Relaxed structures from a DFT study of the aqueous cleavage of the Si-O bond of Si(OH)3-OZr(OH)3 (a cluster model of a silicate of Zr) by HF; 3 further explicit waters

They can include metastable forms and fragments. Learned potentials proposed many of the starting structures.

The reactants' complex (1 F, 13 H, 10 O, 1 Si and 1 Zr atoms, singlet), relaxed in B3LYP-D4 in a continuum of water:
26
pbc="F F F"
O -1.773 -2.353 -1.52
Zr -0.227 -1.481 -0.622
O 1.241 -2.382 -1.595
O -1.501 -0.616 1.014
O -0.211 0.336 -1.447
Si -0.05 1.939 -1.555
O 1.388 2.434 -0.922
O -1.301 2.704 -0.822
O -0.048 2.342 -3.146
F -1.417 1.794 1.61
O -0.313 -3.212 0.927
O 1.376 -0.868 0.913
O 1.143 1.646 1.727
H -2.724 -2.311 -1.353
H 2.182 -2.568 -1.484
H -1.65 -1.135 1.819
H 1.484 2.265 0.043
H -1.438 2.434 0.128
H 0.069 3.272 -3.386
H 0.154 1.774 1.819
H 0.437 -3.315 1.535
H -0.51 -4.099 0.584
H 1.335 0.062 1.281
H 2.292 -1.013 0.63
H -1.491 0.374 1.282
H 1.552 1.978 2.54

The products' complex (1 F, 13 H, 10 O, 1 Si and 1 Zr atoms, singlet), relaxed in B3LYP-D4 in a continuum of water:
26
pbc="F F F"
O -0.978 -1.067 -1.734
Zr 0.722 -0.339 -0.864
O 2.55 0.54 0.274
O -0.115 -0.687 1.036
O 0.131 1.609 -0.957
Si -3.124 0.961 0.203
O -3.335 -0.331 -0.762
O -2.427 2.215 -0.564
O -2.373 0.585 1.596
F -4.597 1.457 0.609
O 1.45 0.779 2.696
O 1.693 -2.375 -0.32
O 1.932 -0.559 -2.435
H -1.008 -1.226 -2.69
H 3.374 0.029 0.271
H -0.186 -1.578 1.408
H -2.493 -0.68 -1.182
H -1.45 2.087 -0.753
H -1.508 0.089 1.472
H 1.051 1.646 2.866
H 0.719 2.337 -0.706
H 0.752 0.258 2.218
H 2.514 -2.639 -0.765
H 1.776 -2.658 0.605
H 2.605 -1.175 -2.75
H 2.325 0.723 1.228

An intermediate (1 F, 13 H, 10 O, 1 Si and 1 Zr atoms, singlet), relaxed in B3LYP-D4 in a continuum of water:
26
pbc="F F F"
O -0.639 2.096 2.452
Zr 0.35 1.323 0.902
O 1.853 2.64 0.737
O 1.519 0.382 -0.938
O -0.925 -0.135 0.382
Si -1.46 -1.003 -0.91
O -0.281 -1.351 -2.083
O -3.016 -1.618 -1.025
O -1.937 0.46 -1.77
F -0.996 -2.547 -0.087
O 1.56 -0.12 2.071
O -0.749 2.426 -0.698
O 1.113 -2.611 1.519
H -0.383 2.872 2.971
H 2.524 2.894 0.091
H 2.015 0.978 -1.519
H 0.122 -2.225 -1.971
H -3.101 -2.503 -0.643
H -2.167 0.358 -2.703
H 0.306 -2.61 0.947
H 2.514 0.024 2.167
H 1.412 -1.11 1.891
H -0.263 3.016 -1.294
H -1.258 1.737 -1.263
H 1.008 -0.232 -1.52
H 0.88 -3.142 2.296

An intermediate (1 F, 13 H, 10 O, 1 Si and 1 Zr atoms, singlet), relaxed in B3LYP-D4 in a continuum of water:
26
pbc="F F F"
O 3.407 0.077 -0.94
Zr 1.435 -0.143 -1.123
O 1.194 0.298 -3.044
O 1.311 -2.17 -1.162
O -0.72 -0.346 -0.601
Si -1.744 -1.248 0.612
O -3.083 -0.749 -0.26
O -0.926 -2.656 0.318
O -1.112 -0.204 1.805
F -2.727 -2.026 1.779
O -0.806 2.477 1.196
O 1.474 -0.057 1.169
O 0.966 2.07 -0.728
H 3.991 0.028 -0.171
H 1.02 1.105 -3.545
H 2.058 -2.742 -0.936
H -3.925 -1.018 0.134
H -0.14 -2.577 -0.274
H -1.428 -0.388 2.703
H -1.02 1.55 1.456
H -1.207 0.414 -0.957
H -1.643 2.855 0.885
H 2.025 0.602 1.618
H 0.576 -0.042 1.594
H 0.747 2.612 -1.502
H 0.279 2.28 -0.024
